Relaxed crystal structures

Cu3Zn2Ga3S8 (P-4), relaxed in r2SCAN:
{"group": "P-4", "cell": {"a": 5.338, "c": 10.569}, "sites": [["Zn", "1a", 0, 0, 0], ["Zn", "1c", 0.5, 0.5, 0], ["Ga", "1b", 0, 0, 0.5], ["Cu", "1d", 0.5, 0.5, 0.5], ["Cu", "2g", 0, 0.5, 0.2529], ["Ga", "2g", 0, 0.5, 0.7474], ["S", "4h", 0.2517, 0.2503, 0.1292], ["S", "4h", 0.2512, 0.7496, 0.3764]]}

LiCu3Ga4S8 (P-4), relaxed in r2SCAN:
{"group": "P-4", "cell": {"a": 5.359, "c": 10.498}, "sites": [["Li", "1a", 0, 0, 0], ["Ga", "1c", 0.5, 0.5, 0], ["Ga", "1b", 0, 0, 0.5], ["Cu", "1d", 0.5, 0.5, 0.5], ["Cu", "2g", 0, 0.5, 0.2513], ["Ga", "2g", 0, 0.5, 0.748], ["S", "4h", 0.2575, 0.2553, 0.1286], ["S", "4h", 0.2495, 0.7513, 0.376]]}

CuZnGaS3 (I212121), relaxed in r2SCAN:
{"group": "I2_12_12_1", "cell": {"a": 5.352, "b": 5.332, "c": 31.789}, "sites": [["Cu", "4c", 0, 0.25, 0.8772], ["Cu", "4c", 0, 0.25, 0.5407], ["Ga", "4c", 0, 0.25, 0.0414], ["Ga", "4c", 0, 0.25, 0.3764], ["Zn", "4c", 0, 0.25, 0.2072], ["Zn", "4c", 0, 0.25, 0.7072], ["S", "4b", 0.25, 0.0018, 0], ["S", "8d", 0.2503, 0.5027, 0.0821], ["S", "8d", 0.2519, 0.0001, 0.1642], ["S", "4a", 0.7482, 0, 0.25]]}

CuZnGaS3 (P21), relaxed in r2SCAN:
{"group": "P2_1", "cell": {"a": 7.533, "b": 6.196, "c": 9.906, "beta": 100.73}, "sites": [["Zn", "2a", 0.9724, 0.0002, 0.8892], ["Zn", "2a", 0.4734, 0, 0.8857], ["Cu", "2a", 0.3066, 0.0025, 0.2262], ["Ga", "2a", 0.8025, -0.0013, 0.2222], ["Cu", "2a", 0.1408, 0.0048, 0.5565], ["Ga", "2a", 0.6365, -0.0021, 0.5506], ["S", "2a", 0.9714, 0.3772, 0.8839], ["S", "2a", 0.4729, 0.3769, 0.8874], ["S", "2a", 0.3041, 0.3713, 0.2284], ["S", "2a", 0.8056, 0.3685, 0.223], ["S", "2a", 0.1364, 0.3739, 0.5558], ["S", "2a", 0.6399, 0.3696, 0.5536]]}
